Relaxed structures: Fm-3m Pd(111) on R-3c Ga2O3(0001)

3 cells of Pd(111) on 1 of Ga2O3(0001), with [11-2] along [1-210]; the film is strained by +4.5% and +4.5% in the plane and −3.9% along its normal. The learned potential PET-MAD placed the film on the substrate, for up to three pairs of terminations. DFT then relaxed up to 6 Å on each side of the interface, with the rest of the substrate held and the rest of the film rigid, and the same atoms of each slab alone.

The interface (Ga16O24Pd18), relaxed in r2SCAN+rVV10:
58
Lattice="4.9855 0 0 -2.4927 4.3175 0 0 0 43.2" pbc="T T F"
Ga 0 2.878 7.16
O 1.554 0.06 7.294
O 4.155 1.317 7.295
O 1.766 2.94 7.293
Ga 2.492 1.438 8.183
Ga 4.985 0 8.537
O 3.268 0.106 9.533
O 0.952 1.434 9.534
O 3.258 2.776 9.533
Ga -0.001 2.879 10.39
Ga 2.493 1.44 10.953
O -0.756 1.568 11.784
O 1.513 2.878 11.784
O -0.756 4.188 11.784
Ga 0 0 12.608
Ga 0 2.878 13.197
O 3.473 0 14.021
O 0.756 1.31 14.021
O -1.736 3.008 14.021
Ga 2.493 1.439 14.845
Ga 0 0 15.433
O 1.736 0.129 16.258
O 4.005 1.439 16.258
O 1.736 2.749 16.258
Ga 0 2.878 17.082
Ga 2.493 1.439 17.67
O 0.753 1.568 18.487
O -1.512 2.881 18.486
O 0.757 4.186 18.488
Ga 0 0 19.29
Ga -0.001 2.878 19.907
O 1.538 0.02 20.723
O 4.2 1.32 20.723
O 1.739 2.977 20.724
Ga 2.493 1.44 21.702
Ga 0.001 0 22.038
O 3.324 0.112 22.945
O 0.927 1.383 22.947
O 3.227 2.823 22.948
Ga 0 2.88 23.48
Pd 3.364 0.081 25.328
Pd 0.884 1.373 25.327
Pd 3.239 2.883 25.327
Pd 0.001 0.005 27.526
Pd 2.498 1.442 27.533
Pd 0.003 2.883 27.459
Pd -0.824 1.446 29.633
Pd 1.647 2.875 29.631
Pd -0.827 4.3 29.631
Pd 0.824 1.425 31.762
Pd 3.317 2.864 31.762
Pd 0.824 4.303 31.762
Pd 2.486 1.424 33.892
Pd -0.006 2.863 33.892
Pd 2.486 4.302 33.892
Pd 4.149 1.426 36.046
Pd 1.657 2.865 36.046
Pd -0.836 4.304 36.046

The strained slab of Fm-3m Pd(111) alone (Pd18), relaxed in r2SCAN+rVV10:
18
Lattice="4.9855 0 0 -2.4927 4.3175 0 0 0 24" pbc="T T F"
Pd 3.329 0.002 6.648
Pd 0.834 1.44 6.649
Pd -1.658 2.881 6.648
Pd 2.494 1.438 8.804
Pd 0 2.877 8.804
Pd -2.492 4.316 8.804
Pd 4.155 1.435 10.933
Pd 1.663 2.874 10.932
Pd -0.83 4.313 10.933
Pd 0.833 1.433 13.067
Pd 3.326 2.872 13.067
Pd 0.833 4.311 13.067
Pd 2.496 1.432 15.197
Pd 0.003 2.871 15.197
Pd 2.496 4.31 15.197
Pd -0.827 1.434 17.352
Pd 1.666 2.873 17.352
Pd -0.827 4.312 17.352
